Relaxed structures from a DFT study of gaseous SH; name: sulfanyl radical

They can include metastable forms and fragments. An ion may have rearranged or come apart. Learned potentials proposed many of the starting structures.

The neutral form of SH (1 H and 1 S atoms, doublet), relaxed in ωB97X-D3(BJ):
2
pbc="F F F"
S 0.052 0.618 -0.258
H -0.052 -0.618 0.258

The cation of SH (1 H and 1 S atoms, charge +1, triplet), relaxed in ωB97X-D3(BJ):
2
pbc="F F F"
S 0.053 0.61 -0.302
H -0.053 -0.61 0.302

The anion of SH (1 H and 1 S atoms, charge -1, singlet), relaxed in ωB97X-D3(BJ):
2
pbc="F F F"
S 0.013 0.619 -0.261
H -0.013 -0.619 0.261
